Relaxed structures: amorphous SiO2/HfO2 with an oxide layer of 75% Ba and 25% Zr

Each slab has the added oxide between SiO2 below and HfO2 above. Learned potentials melted, quenched and relaxed it. DFT then relaxed only its middle, for up to 12 steps.

A slab (Ba6Hf24O106Si24Zr2), relaxed in r2SCAN:
162
Lattice="10.5 0 0 0 10.5 0 0 0 30" pbc="T T F"
O 4.016 4.548 5.494
O 1.372 5.433 5.613
O 9.2 5.596 5.566
O 5.059 8.904 5.574
O 6.581 5.103 5.7
O 3.246 7.139 5.673
O 7.426 7.683 5.739
O 7.062 10.428 5.812
O 5.934 2.507 5.858
O 8.515 2.015 5.961
O 2.529 9.743 5.952
O 0.161 3.307 6.134
Si 2.9 5.617 6.081
Si 7.759 6.128 6.148
Si 5.436 4.038 6.165
Si 3.629 8.592 6.245
Si 6.535 8.962 6.241
O 0.315 0.647 6.264
Si 0.003 4.905 6.287
Si 7.073 1.446 6.391
Si 9.963 1.967 6.663
Si 1.467 10.311 7.037
O 2.956 5.472 7.706
O 5.168 4.098 7.78
O 7.894 6.068 7.759
O 0.84 8.974 7.755
O 10.377 5.223 7.886
O 3.792 8.636 7.881
O 6.391 8.9 7.88
O 7.075 1.338 8.01
O 2.117 0.875 8.11
O 5.305 6.587 8.24
O 9.82 1.981 8.284
Si 4.356 5.309 8.505
O 4.625 1.343 8.589
Si 5.158 8.145 8.622
Si 9.157 5.873 8.739
Si 10.496 8.72 9.147
O 9.747 7.296 9.241
Si 3.212 1.06 9.305
Si 6.135 1.611 9.256
O 1.093 3.617 9.567
O 9.479 9.925 9.64
Si 10.463 2.434 9.701
O 6.615 3.055 9.867
O 3.683 4.848 9.944
O 8.508 5.079 10.004
O 5.171 8.444 10.185
O 3.137 2.311 10.334
O 3.272 10.283 10.285
O 6.458 0.503 10.393
Si 2.494 3.796 10.415
O 0.727 1.204 10.45
O 0.922 8.925 10.49
O 9.193 2.745 10.656
Si 7.883 3.706 10.683
Si 0.025 10.303 10.923
Si 4.161 9.268 11.155
O 2.006 3.967 11.933
O 3.264 8.18 11.863
Si 6.564 0.126 11.966
O 7.353 3.931 12.188
O 4.965 10.164 12.286
O 7.331 9.287 12.427
O 10.218 10.302 12.45
O 7.035 1.392 12.822
Ba 9.856 7.783 12.871
O 2.991 5.919 13.141
Ba 2.666 1.461 13.292
Si 6.616 2.91 13.325
Si 1.753 4.85 13.317
Si 3.13 7.522 13.346
O 5.018 3.012 13.393
O 0.282 5.438 13.434
O 1.806 8.157 13.975
O 4.542 7.732 14.133
Zr 6.457 8.561 14.185
O 2.146 3.84 14.524
O 7.684 7.123 14.498
O 7.256 3.332 14.746
Ba 4.955 5.065 15.048
O 2.575 10.485 15.267
O 6.801 9.98 15.385
Ba 9.002 5.016 15.486
O 2.332 6.387 15.968
Zr 2.161 8.654 16.009
Ba 9.071 0.473 16.378
Ba 4.755 0.772 16.512
Hf 2.03 4.576 16.547
O 0.334 8.968 16.808
O 3.76 3.665 16.892
O 0.229 3.781 16.877
O 3.874 8.764 17.002
O 8.853 2.317 18.515
O 5.597 2.346 18.613
O 2.017 5.009 18.588
O 5.601 4.899 18.732
O 8.856 4.903 18.69
O 2.005 7.728 18.748
O 9.167 10.09 18.657
O 5.31 10.154 18.721
O 2.045 10.284 18.733
O 1.984 2.545 18.792
Hf 0.368 9.021 18.91
Hf 0.123 3.526 18.971
Hf 3.845 3.551 19.017
Hf 3.691 8.979 19.008
Hf 7.236 3.495 19.136
O 7.242 7.211 19.915
O 10.447 7.346 20
Hf 1.99 6.247 20.145
O 4.005 7.323 20.13
Hf 8.905 0.811 20.239
Hf 5.577 0.856 20.266
Hf 1.992 1.093 20.293
Hf 5.618 6.172 20.288
Hf 8.874 6.175 20.273
O 0.117 2.072 20.395
O 3.831 2.091 20.432
O 7.272 2.129 20.546
O 0.291 4.849 20.618
O 3.674 4.846 20.651
O 0.296 10.071 20.718
O 7.246 4.757 20.774
O 3.695 10.096 20.771
O 7.25 10.151 20.787
O 1.991 0.739 22.384
O 5.494 0.738 22.381
O 8.991 0.739 22.386
O 1.993 5.987 22.372
O 5.495 5.988 22.371
O 8.993 5.987 22.371
O 1.993 3.458 22.571
O 5.49 3.459 22.572
O 8.991 3.46 22.573
O 1.993 8.713 22.576
O 5.491 8.712 22.575
O 8.992 8.712 22.576
Hf 0.242 4.573 22.853
Hf 3.742 4.572 22.855
Hf 7.241 4.574 22.854
Hf 0.242 9.827 22.868
Hf 3.743 9.825 22.866
Hf 7.242 9.826 22.867
Hf 1.992 1.99 23.966
Hf 5.492 1.987 23.965
Hf 8.991 1.991 23.967
Hf 1.992 7.234 23.958
Hf 5.491 7.235 23.958
Hf 8.991 7.234 23.958
O 0.243 0.693 24.343
O 3.746 0.691 24.34
O 7.24 0.693 24.342
O 0.242 5.939 24.328
O 3.743 5.939 24.328
O 7.245 5.94 24.328
O 0.242 3.135 24.383
O 3.74 3.133 24.386
O 7.24 3.135 24.384
O 0.242 8.379 24.387
O 3.74 8.379 24.388
O 7.24 8.38 24.387

A slab (Ba6Hf24O106Si24Zr2), relaxed in r2SCAN:
162
Lattice="10.5 0 0 0 10.5 0 0 0 30" pbc="T T F"
O 6.726 3.791 5.333
O 4.233 2.712 5.403
O 1.91 1.123 5.793
O 9.252 4.657 5.829
Si 5.255 3.833 6.018
O 4.84 5.424 5.997
O 0.233 6.815 6.146
O 0.331 9.541 6.168
Si 3.357 1.663 6.319
Si 7.985 3.82 6.361
O 4.16 0.255 6.547
O 8.543 8.26 6.622
O 8.288 2.269 6.68
Si 10.364 5.351 6.785
Si 10.164 8.204 6.781
Si 1.011 0.326 6.894
O 1.026 4.237 6.928
O 6.202 9.382 7.021
O 4.175 7.852 7.153
Si 4.406 6.244 7.363
Si 4.647 9.438 7.4
O 10.489 1.35 7.6
O 2.946 2.609 7.6
O 5.408 3.419 7.615
Si 7.622 9.087 7.675
O 7.623 4.59 7.751
O 3.037 5.492 7.754
Si 8.918 1.454 7.918
Si 2.288 4.052 7.929
O 8.337 10.475 8.012
O 1.908 10.267 8.118
O 9.9 5.67 8.317
O 10.433 8.205 8.396
Si 6.268 4.406 8.604
O 5.475 5.844 8.571
O 4.267 9.809 8.941
O 7.386 8.302 9.06
O 8.599 2.178 9.315
Si 10.288 6.881 9.323
O 1.756 3.895 9.436
Si 2.715 10.025 9.493
O 6.661 3.817 10.067
O 1.158 6.398 10.051
O 2.585 0.932 10.295
Si 7.292 2.256 10.332
O 6.092 1.258 10.426
O 2.419 8.785 10.416
O 9.25 7.276 10.51
Si 1.544 4.944 10.62
Si 8.011 8.378 10.61
Ba 4.386 7.522 11.124
O 8.642 9.86 11.103
O 3.012 5.051 11.399
O 0.192 1.022 11.531
O 6.947 7.809 11.646
Si 1.826 1.101 11.728
O 8.165 2.049 11.74
O 0.438 4.439 11.678
Si 9.14 0.735 11.895
O 2.39 2.581 12.164
Ba 4.926 0.963 12.684
Si 3.107 3.94 12.654
O 2.397 0.062 12.772
Ba 7.947 5.564 13.19
O 4.527 3.675 13.282
Si 0.482 4.862 13.286
O 10.443 6.348 13.379
O 9.127 0.438 13.499
O 2.064 4.642 13.735
Ba 0.519 8.86 13.684
O 4.814 8.57 13.971
O 10.025 3.85 14.103
O 6.902 10.081 14.479
O 7.252 7.356 14.81
Si 6.227 8.613 14.793
Si 8.339 0.282 14.93
O 2.232 9.931 15.426
O 9.249 9.741 15.732
O 8.092 1.634 15.77
Zr 3.588 8.587 15.855
Ba 3.489 3.993 15.954
O 0.148 7.711 16.049
O 8.386 5.138 16.142
Zr 9.909 3.808 16.183
O 2.64 6.849 16.192
O 5.71 8.463 16.338
O 1.166 2.36 16.434
O 3.988 1.59 16.828
O 0.804 5.134 16.837
O 5.604 5.363 16.889
Hf 7.116 6.614 16.85
Si 1.13 6.729 16.853
Hf 2.169 0.755 16.997
Hf 9.791 8.958 17.537
O 3.47 9.388 17.603
Hf 7.915 1.657 17.898
O 9.371 2.925 17.893
O 8.699 7.302 18.153
O 0.715 10.227 18.187
O 8.342 10.225 18.253
O 6.387 2.96 18.369
O 0.969 7.366 18.352
O 3.718 3.796 18.602
O 6.002 7.199 18.613
O 5.717 0.063 18.765
Hf 4.582 1.882 18.808
Hf 4.896 5.421 18.865
O 2.67 1.208 19.11
Hf 4.651 8.687 19.116
O 3.485 6.71 19.311
Ba 1.092 3.571 19.472
O 8.008 1.664 19.997
O 8.128 5.078 19.982
Hf 1.392 0.018 20.19
Hf 8.937 6.838 20.196
O 2.914 9.03 20.236
Hf 7.047 3.443 20.345
Hf 1.794 7.318 20.262
Hf 7.198 10.232 20.277
O 8.263 8.652 20.524
O 5.553 4.916 20.616
O 0.261 5.849 20.569
O 0.358 8.725 20.643
O 0.361 1.582 20.727
O 5.432 1.987 20.692
O 5.613 8.996 20.779
O 1.599 0.04 22.346
O 6.849 0.045 22.345
O 1.603 3.549 22.349
O 6.853 3.552 22.348
O 1.601 7.04 22.35
O 6.852 7.042 22.35
O 4.321 0.038 22.543
O 9.572 0.044 22.537
O 4.325 3.542 22.549
O 9.574 3.543 22.543
O 4.323 7.04 22.549
O 9.573 7.042 22.546
Hf 0.187 1.793 22.828
Hf 5.435 1.79 22.83
Hf 0.19 5.293 22.833
Hf 5.44 5.292 22.836
Hf 0.186 8.792 22.829
Hf 5.435 8.79 22.832
Hf 2.848 0.036 23.933
Hf 8.1 0.042 23.928
Hf 2.851 3.539 23.936
Hf 8.101 3.541 23.932
Hf 2.849 7.037 23.938
Hf 8.101 7.042 23.935
O 1.553 1.794 24.302
O 6.804 1.796 24.302
O 1.556 5.292 24.311
O 6.807 5.295 24.312
O 1.552 8.789 24.305
O 6.805 8.797 24.303
O 3.993 1.784 24.355
O 9.245 1.79 24.353
O 3.999 5.288 24.362
O 9.249 5.291 24.356
O 3.994 8.789 24.36
O 9.245 8.795 24.354

A slab (Ba6Hf24O106Si24Zr2), relaxed in r2SCAN:
162
Lattice="10.5 0 0 0 10.5 0 0 0 30" pbc="T T F"
O 2.177 1.953 5.255
O 4.917 3.121 5.517
O 10.025 1.533 5.673
O 7.594 2.522 5.769
O 1.139 9.95 5.775
O 7.888 10.375 5.902
Si 1.027 1.058 6.034
Si 3.613 2.255 6.028
O 4.228 0.771 6.202
Si 8.544 1.323 6.318
O 7.317 7.693 6.299
Si 6.32 3.353 6.354
O 6.665 4.953 6.362
O 0.892 7.412 6.514
O 9.104 5.886 6.635
O 3.289 8.769 6.653
Si 1.653 8.799 6.822
O 0.946 4.78 6.856
Si 7.544 6.204 6.942
Si 7.343 9.203 6.902
Si 0.102 6.146 7.164
Si 4.272 9.977 7.172
O 3.107 3.1 7.328
O 5.803 9.532 7.294
O 1.308 1.248 7.639
O 6.145 2.661 7.833
Si 2.081 4.221 7.864
O 8.712 1.345 7.963
O 3.034 5.487 8.219
O 8.376 9.32 8.182
O 1.35 9.315 8.364
O 7.179 6.339 8.521
O 3.615 0.023 8.557
O 10.498 6.438 8.743
Si 2.012 0.276 8.75
Si 8.544 0.18 9.086
O 1.297 3.773 9.238
Si 5.804 2.907 9.428
O 4.797 4.148 9.531
Si 3.87 5.433 9.614
O 4.794 6.751 9.655
Si 6.407 6.808 9.832
O 7.259 0.283 10.022
O 9.757 0.119 10.174
O 1.838 0.87 10.192
O 5.03 1.711 10.227
O 9.24 4.682 10.166
O 7.115 3.278 10.28
O 6.481 8.348 10.263
Si 0.176 3.968 10.393
Ba 10.275 7.681 10.756
O 10.339 2.521 11.005
O 6.962 5.844 10.999
Si 7.896 4.465 11.086
O 3.175 5.486 11.091
Si 7.066 9.595 11.139
O 2.033 8.971 11.424
Si 1.992 0.04 11.575
Si 9.873 1.064 11.559
Si 4.933 1.165 11.739
O 0.797 4.828 11.652
O 5.762 10.239 11.934
O 8.204 9.046 12.057
O 3.386 0.678 12.179
Ba 4.213 8.068 12.309
O 0.696 0.53 12.425
Si 2.29 4.878 12.351
O 8.719 1.253 12.596
O 8.213 4.266 12.615
O 5.274 2.118 12.954
O 2.693 3.478 12.985
O 2.095 6.064 13.475
Ba 10.215 3.151 13.915
O 4.591 6.301 13.993
Hf 3.459 1.819 14.254
Ba 6.3 4.361 14.398
Ba 7.207 0.263 14.467
Si 3.176 6.429 14.738
O 3.867 10.456 14.785
O 2.812 7.969 15.199
O 1.797 2.097 15.356
O 4.753 2.527 15.499
O 8.395 2.46 15.455
O 5.726 8.653 15.736
O 8.284 8.671 15.818
O 2.998 5.419 15.954
O 7.075 6.246 16.062
Si 7.02 7.86 16.371
Hf 3.996 9.223 16.43
Ba 0.132 8.406 16.516
O 6.487 3.628 17.334
O 3.359 0.769 17.371
O 6.75 0.997 17.396
Zr 1.705 2.272 17.36
Hf 8.325 2.327 17.382
O 10.265 1.348 17.494
Hf 5.014 2.304 17.47
O 1.101 4.158 17.631
O 3.685 7.654 17.772
O 3.465 3.455 17.935
Hf 3.101 5.538 17.952
Zr 7.045 5.512 18.025
O 6.718 7.742 18.001
O 9.03 6.715 18.126
O 8.725 4.151 18.16
O 1.261 6.687 18.17
O 5.073 5.71 18.507
O 4.988 9.673 18.533
Hf 10.302 5.212 18.681
O 1.5 9.65 18.651
O 8.579 9.703 18.753
Hf 6.776 0.118 19.329
Hf 3.279 0.133 19.388
Hf 10.265 0.273 19.354
O 1.608 1.64 19.431
O 5.046 1.601 19.477
O 8.485 1.652 19.467
Hf 5.023 7.68 19.494
Hf 8.475 7.851 19.844
Hf 1.581 7.817 19.902
O 3.055 6.156 20.037
O 7.101 6.151 20.042
O 10.34 6.351 20.265
O 3.359 8.802 20.291
O 6.682 8.82 20.308
O 10.3 8.864 20.29
O 10.326 3.696 20.702
O 3.315 3.55 21.009
O 6.803 3.555 20.97
O 3.272 1.038 21.239
O 6.82 1.02 21.232
O 10.304 1.125 21.238
Hf 1.582 2.597 21.408
Hf 5.062 2.581 21.436
Hf 8.531 2.58 21.394
O 1.545 7.022 21.835
O 5.047 7.021 21.83
O 8.56 7.018 21.834
Hf 3.317 5.487 22.032
Hf 6.822 5.485 22.032
Hf 10.317 5.484 22.034
O 1.566 4.499 22.531
O 5.067 4.501 22.529
O 8.566 4.495 22.539
O 1.55 9.592 22.512
O 5.056 9.594 22.5
O 8.55 9.588 22.515
Hf 3.297 0.193 23.049
Hf 6.798 0.193 23.061
Hf 10.296 0.191 23.059
O 1.556 1.529 23.214
O 5.054 1.529 23.216
O 8.557 1.525 23.232
Hf 1.553 7.924 23.641
Hf 5.054 7.929 23.636
Hf 8.556 7.921 23.642
O 3.307 6.674 23.773
O 6.807 6.676 23.77
O 10.307 6.67 23.779
O 3.309 9.115 24.352
O 6.796 9.114 24.361
O 10.302 9.111 24.361

A slab (Ba6Hf24O106Si24Zr2), relaxed in r2SCAN:
162
Lattice="10.5 0 0 0 10.5 0 0 0 30" pbc="T T F"
O 7.251 0.693 5.486
O 0.292 7.362 5.517
O 4.544 0.043 5.57
O 1.915 9.595 5.642
O 9.718 9.804 5.602
O 3.735 7.748 5.711
O 0.119 4.393 5.935
O 5.562 2.706 5.96
Si 5.759 1.071 6.123
Si 0.486 8.895 6.086
Si 3.477 9.357 6.092
Si 8.717 0.44 6.218
O 9.642 1.796 6.216
O 4.323 5.068 6.216
Si 0.344 5.976 6.413
Si 3.5 6.407 6.673
Si 5.507 4.121 6.832
Si 10.071 3.192 6.929
O 1.92 6.02 6.891
O 6.832 5.11 6.963
O 9.479 6.137 7.343
O 5.866 0.78 7.719
O 8.721 3.647 7.694
O 0.529 8.757 7.721
O 3.595 9.379 7.72
O 8.28 10.356 7.689
Si 8.234 5.179 7.831
O 0.654 3.058 8.145
O 4.152 6.838 8.1
O 6.113 8.684 8.106
O 5.189 3.599 8.34
Si 6.819 10.139 8.373
O 3.069 1.968 8.462
Si 4.563 8.34 8.524
O 0.574 0.648 8.717
Si 1.542 1.935 8.961
Si 0.458 9.596 9.093
Si 4.311 2.679 9.339
O 7.893 5.565 9.369
O 9.692 8.735 9.743
O 4.141 8.614 10.032
O 6.974 10.345 9.964
O 4.976 1.582 10.278
O 3.651 3.806 10.312
O 1.548 2.363 10.54
O 1.369 9.687 10.482
Ba 9.728 3.753 10.57
O 5.876 6.929 10.643
Si 7.219 6.118 10.797
O 0.398 6.69 11.138
Si 9.753 7.837 11.11
Si 2.591 3.357 11.437
O 8.319 7.141 11.424
Si 4.697 7.856 11.379
O 9.895 0.817 11.462
Zr 5.969 0.397 11.602
O 7.03 4.78 11.68
O 1.687 4.601 11.824
Si 0.538 10.149 11.82
O 8.213 2.634 12.242
O 5.325 9.159 12.171
O 3.738 7.028 12.273
O 10.11 8.882 12.309
Si 0.705 5.722 12.508
Si 8.852 1.201 12.673
O 3.202 2.582 12.677
O 9.806 4.945 12.687
O 7.592 0.228 12.83
O 5.771 2.629 12.815
Si 7.064 3.66 12.899
O 1.443 0.198 13.005
Si 4.39 2.516 13.826
O 1.108 6.407 13.871
O 9.707 1.297 14.02
O 7.353 4.242 14.325
O 4.524 1.001 14.384
Si 0.739 0.694 14.45
Ba 3.226 7.7 14.643
Ba 8.914 6.34 14.673
O 4.348 3.676 14.895
O 1.539 1.808 15.174
O 0.311 9.815 15.162
Ba 8.045 10.085 15.645
O 5.494 9.062 15.825
Hf 4.394 0.249 16.308
O 2.682 9.631 16.423
Ba 2.206 3.772 16.473
O 9.88 7.827 16.603
Ba 6.249 3.803 16.809
O 7.267 6.794 16.816
O 6.366 1.034 16.914
O 4.052 6.858 17.098
Hf 0.732 9.408 17.128
O 3.697 1.833 17.307
Hf 5.775 7.916 17.448
O 9.838 0.295 17.486
Hf 8.84 7.398 18.228
O 7.502 9.027 18.243
O 4.779 9.996 18.502
O 4.685 4.629 18.635
O 1.423 2.46 18.74
O 1.792 5.247 18.674
O 8.69 5.449 18.708
O 1.609 10.406 18.797
Hf 6.751 0.672 18.904
Hf 3.495 6.25 18.976
O 0.102 8.255 19.004
O 8.205 2.096 19.147
Hf 3.206 1.301 19.165
Zr 10.268 1.293 19.241
O 5.388 7.399 19.42
O 5.337 1.998 19.488
O 2.935 7.92 20.042
Hf 1.445 4.025 20.282
Hf 8.654 4.178 20.281
Hf 4.919 3.76 20.408
Hf 1.353 9.117 20.366
Hf 4.804 9.05 20.386
O 10.219 2.872 20.495
O 3.102 2.713 20.557
O 6.443 10.239 20.69
O 10.361 0.018 20.779
O 6.726 4.669 20.77
O 3.321 5.204 20.83
O 3.201 10.378 20.797
O 10.278 5.28 20.867
O 1.459 3.939 22.478
O 4.958 3.937 22.476
O 8.456 3.939 22.479
O 1.46 9.19 22.476
O 4.957 9.186 22.477
O 8.456 9.189 22.474
O 1.459 1.216 22.671
O 4.957 1.213 22.672
O 8.457 1.215 22.671
O 1.457 6.464 22.67
O 4.957 6.461 22.671
O 8.457 6.464 22.671
Hf 3.207 0.098 22.962
Hf 6.707 0.098 22.962
Hf 10.207 0.101 22.958
Hf 3.206 5.348 22.96
Hf 6.706 5.348 22.962
Hf 10.206 5.349 22.962
Hf 1.459 2.684 24.062
Hf 4.958 2.683 24.06
Hf 8.458 2.684 24.062
Hf 1.458 7.934 24.058
Hf 4.958 7.932 24.061
Hf 8.458 7.934 24.058
O 3.208 3.975 24.433
O 6.705 3.975 24.434
O 10.207 3.978 24.435
O 3.207 9.225 24.434
O 6.708 9.225 24.433
O 10.207 9.227 24.428
O 3.208 1.534 24.489
O 6.708 1.534 24.488
O 10.207 1.536 24.486
O 3.206 6.784 24.485
O 6.708 6.784 24.487
O 10.207 6.787 24.486

A slab (Ba6Hf24O106Si24Zr2), relaxed in r2SCAN:
162
Lattice="10.5 0 0 0 10.5 0 0 0 30" pbc="T T F"
O 6.674 5.241 5.465
O 9.338 4.465 5.606
O 5.724 2.921 5.709
O 8.583 6.984 5.695
O 5.652 0.36 5.839
O 3.814 4.537 5.92
O 0.122 8.522 5.937
O 7.84 9.416 5.933
O 0.932 2.723 5.982
Si 8.158 5.497 6.095
O 5.369 8.294 6.085
O 1.144 0.239 6.18
Si 5.435 4.437 6.164
O 3.397 1.702 6.272
O 3.029 6.829 6.301
Si 9.041 8.372 6.351
Si 5.002 1.686 6.455
Si 6.322 9.556 6.499
Si 0.051 3.935 6.56
Si 1.845 1.586 6.682
O 1.177 5.092 6.782
O 2.973 9.179 6.826
Si 1.333 9.261 6.784
Si 2.759 5.348 6.883
Si 4.019 7.942 6.917
O 5.596 4.886 7.726
O 8.157 5.403 7.722
O 5.412 1.902 8.001
O 9.838 3.473 7.954
O 8.956 8.503 7.973
O 6.14 9.698 8.117
O 1.737 1.59 8.302
O 0.969 8.95 8.34
O 4.577 7.365 8.354
O 3.217 5.222 8.466
Si 8.679 4.283 8.773
Si 4.744 5.787 8.779
O 9.903 0.354 9.035
Si 9.995 9.21 8.985
O 7.448 3.324 9.231
Si 6.157 2.315 9.379
Si 0.784 1.317 9.601
Si 5.882 10.098 9.671
O 6.791 0.927 9.989
O 4.373 0.04 10.117
O 4.752 2.644 10.177
O 9.395 4.785 10.156
O 10.376 2.392 10.326
O 5.205 5.615 10.274
Ba 1.283 6.519 10.339
O 9.865 8.484 10.4
O 6.3 8.799 10.519
O 2.114 1.144 10.616
Si 3.749 1.418 10.79
Si 10.277 3.728 11.251
O 1.184 4.383 11.546
O 3.206 6.774 11.748
Si 4.537 5.957 11.773
Si 6.453 8.343 12.063
Si 9.619 8.42 12.078
O 4.015 1.772 12.345
O 8.018 8.031 12.287
O 5.76 6.901 12.382
O 9.395 3.428 12.534
O 4.371 4.516 12.488
O 10.44 7.15 12.59
O 9.97 9.818 12.717
O 5.925 9.547 13.004
Si 4.844 3.035 13.1
O 6.426 2.996 13.057
Ba 7.872 5.329 13.112
Ba 8.34 1.246 13.542
Ba 1.973 4.703 14.207
O 4.123 3.014 14.55
Si 5.267 9.536 14.536
O 3.869 8.723 14.645
Ba 1.078 8.854 14.734
O 5.234 0.533 15.1
O 5.225 5.567 15.111
O 1.999 0.621 15.486
O 6.202 8.608 15.48
O 9.738 0.355 15.597
O 8.212 5.292 15.691
O 2.699 6.579 15.828
Hf 3.627 1.595 15.906
O 10.107 3.485 15.867
Hf 4.609 7.278 16.037
O 0.255 6.074 16.337
O 2.266 3.01 16.445
Hf 6.4 4.733 16.421
Hf 0.399 1.669 16.458
Si 9.639 4.923 16.468
O 7.029 2.854 16.657
O 6.234 6.611 17.229
Ba 7.583 10.148 17.23
Hf 2.049 6.202 17.718
O 4.077 1.607 17.909
O 3.677 7.681 17.909
O 9.376 1.594 18.081
O 9.04 4.826 18.056
O 1.366 1.335 18.207
O 1.116 4.475 18.24
O 3.649 4.834 18.15
O 8.705 8.082 18.307
Hf 7.824 2.856 18.538
Hf 2.464 2.996 18.579
O 6.483 4.503 18.679
Zr 7.593 6.514 18.77
O 5.645 9.674 18.92
O 0.786 6.759 19.246
O 6.686 1.586 19.377
O 0.862 9.743 19.525
Hf 4.867 0.949 19.667
Hf 4.484 8.272 19.708
Zr 10.498 1.033 19.795
Hf 10.38 4.702 19.841
Hf 4.799 4.979 19.814
Hf 10.065 8.348 19.831
O 5.995 6.784 19.918
O 1.035 2.958 20.153
O 3.911 3.021 20.164
O 8.907 3.249 20.243
O 3.502 6.447 20.309
O 8.936 6.372 20.335
O 3.579 9.984 20.34
O 8.966 10.084 20.306
O 4.844 1.25 21.932
O 10.095 1.258 21.936
O 4.838 4.753 21.927
O 10.089 4.767 21.933
O 4.845 8.248 21.935
O 10.097 8.272 21.944
O 2.314 1.256 22.128
O 7.564 1.257 22.132
O 2.309 4.756 22.12
O 7.561 4.762 22.127
O 2.315 8.259 22.131
O 7.567 8.261 22.139
Hf 3.425 3.007 22.409
Hf 8.674 3.011 22.413
Hf 3.429 6.505 22.41
Hf 8.679 6.511 22.423
Hf 3.43 10.007 22.415
Hf 8.683 10.011 22.427
Hf 0.841 1.26 23.521
Hf 6.09 1.254 23.52
Hf 0.841 4.76 23.516
Hf 6.087 4.755 23.515
Hf 0.847 8.261 23.526
Hf 6.092 8.254 23.523
O 1.984 3.01 23.939
O 4.79 3.006 23.886
O 7.232 3.008 23.938
O 10.041 3.019 23.887
O 1.991 6.506 23.938
O 4.794 6.499 23.889
O 7.237 6.504 23.948
O 10.048 6.515 23.896
O 1.99 10.011 23.944
O 4.795 10.003 23.893
O 7.237 10.008 23.95
O 10.046 10.019 23.907

A slab (Ba6Hf24O106Si24Zr2), relaxed in r2SCAN:
162
Lattice="10.5 0 0 0 10.5 0 0 0 30" pbc="T T F"
O 9.456 5.36 5.502
O 6.75 5.894 5.523
O 4.896 7.964 5.498
O 4.37 0.25 5.798
O 0.571 7.324 5.798
O 1.628 4.806 5.884
O 2.514 9.02 5.899
O 4.18 5.397 5.956
Si 5.356 6.507 6.117
O 3.513 2.834 6.243
Si 0.357 5.767 6.237
Si 4.083 9.208 6.222
O 6.089 2.103 6.265
Si 8.049 5.33 6.329
O 0.042 10.028 6.252
Si 1.043 8.726 6.459
Si 4.574 1.642 6.616
Si 3.06 4.377 6.557
O 7.927 3.803 6.837
O 8.487 1.21 7.034
Si 7.349 2.369 7.245
Si 9.803 0.37 7.456
O 8.207 6.273 7.649
O 5.62 6.753 7.699
O 4.476 9.098 7.803
O 0.142 5.611 7.858
O 1.114 8.47 8.051
O 4.504 1.344 8.221
O 0.369 1.413 8.161
O 2.906 4.525 8.18
Si 4.758 7.742 8.637
O 9.441 9.755 8.585
O 6.78 2.412 8.781
Si 9.351 6.058 8.763
O 3.315 7.041 8.803
Si 0.017 8.71 9.209
Si 5.491 1.726 9.434
Si 2.686 5.568 9.403
O 9.543 7.437 9.549
Si 0.688 2.26 9.571
O 1.235 3.723 9.68
O 8.818 4.943 9.796
O 5.316 8.003 10.099
O 9.686 2.347 10.3
O 4.776 2.868 10.283
O 1.411 6.19 10.303
O 5.926 0.522 10.425
O 1.676 1.296 10.511
O 3.768 5.241 10.624
O 0.641 9.069 10.676
Si 9.166 3.756 10.874
Si 4.232 3.893 11.378
Ba 7.201 7.467 11.549
O 7.796 3.424 11.656
Si 0.705 5.767 11.732
Si 2.548 1.572 11.834
Ba 3.332 8.171 11.764
O 3.808 0.529 11.872
O 10.167 4.531 11.912
Si 5.464 0.374 11.991
Si 10.235 8.733 12.048
O 8.754 9.229 12.042
O 3.048 3.083 12.12
O 10.34 7.09 12.199
O 5.455 4.224 12.406
O 1.938 5.555 12.731
O 5.658 9.454 12.685
O 6.138 1.645 12.823
Si 6.696 3.22 12.825
O 1.716 1.199 13.166
O 0.548 9.351 13.306
Si 1.349 10.494 14.154
O 7.313 3.558 14.255
Si 2.128 5.265 14.36
O 3.67 5.271 14.623
O 2.512 9.563 14.784
O 1.327 3.928 14.905
O 1.239 6.503 14.941
Ba 8.434 1.213 15.071
O 0.532 0.666 15.361
Ba 9.187 5.372 15.771
Ba 5.281 4.277 16.104
Zr 1.475 8.135 16.058
Ba 4.742 9.95 16.105
Zr 1.39 2.488 16.297
O 6.502 1.491 16.532
O 3.22 1.759 16.64
O 6.824 6.387 16.582
O 3.24 7.604 16.625
O 10.123 7.62 16.64
O 9.909 2.619 16.87
O 1.836 3.477 18.064
O 1.443 8.682 18.192
O 8.767 5.737 18.344
O 8.413 0.487 18.398
O 4.731 5.803 18.386
Hf 6.692 6.975 18.395
O 5.121 8.351 18.352
O 4.81 0.492 18.492
O 1.276 0.972 18.493
Hf 6.596 1.616 18.474
O 1.441 6.127 18.458
O 8.281 8.258 18.508
Hf 3.227 7.281 18.614
Hf 10.165 7.335 18.648
O 5.145 3.082 18.729
Hf 9.87 1.89 18.784
Hf 3.235 1.964 18.759
O 7.982 3.01 19.048
Hf 1.481 4.65 19.85
Hf 1.401 9.929 19.904
O 10.322 3.46 19.971
Hf 4.766 4.638 19.991
Hf 8.617 4.663 19.986
Hf 4.992 9.643 20.027
Hf 8.331 9.659 20.011
O 3.152 8.689 20.09
O 10.212 8.719 20.134
O 3.11 3.426 20.226
O 6.697 5.585 20.206
O 6.649 0.642 20.384
O 3.1 0.708 20.414
O 3.182 5.963 20.412
O 10.221 5.972 20.442
O 6.647 8.555 20.39
O 10.104 0.686 20.459
O 1.415 4.78 22.087
O 4.922 4.781 22.088
O 8.416 4.777 22.09
O 1.415 10.03 22.086
O 4.925 10.03 22.088
O 8.416 10.028 22.091
O 1.415 2.053 22.279
O 4.917 2.055 22.281
O 8.414 2.053 22.287
O 1.417 7.304 22.278
O 4.919 7.305 22.282
O 8.418 7.303 22.284
Hf 3.167 0.941 22.57
Hf 6.666 0.937 22.575
Hf 10.165 0.938 22.573
Hf 3.168 6.19 22.57
Hf 6.668 6.188 22.574
Hf 10.166 6.189 22.572
Hf 1.416 3.524 23.668
Hf 4.917 3.524 23.671
Hf 8.416 3.524 23.674
Hf 1.419 8.774 23.669
Hf 4.92 8.774 23.671
Hf 8.419 8.773 23.673
O 3.166 4.817 24.04
O 6.666 4.814 24.047
O 10.165 4.816 24.044
O 3.168 10.067 24.039
O 6.667 10.064 24.049
O 10.167 10.066 24.046
O 3.165 2.377 24.094
O 6.664 2.374 24.101
O 10.167 2.376 24.098
O 3.168 7.627 24.096
O 6.668 7.623 24.1
O 10.17 7.626 24.096
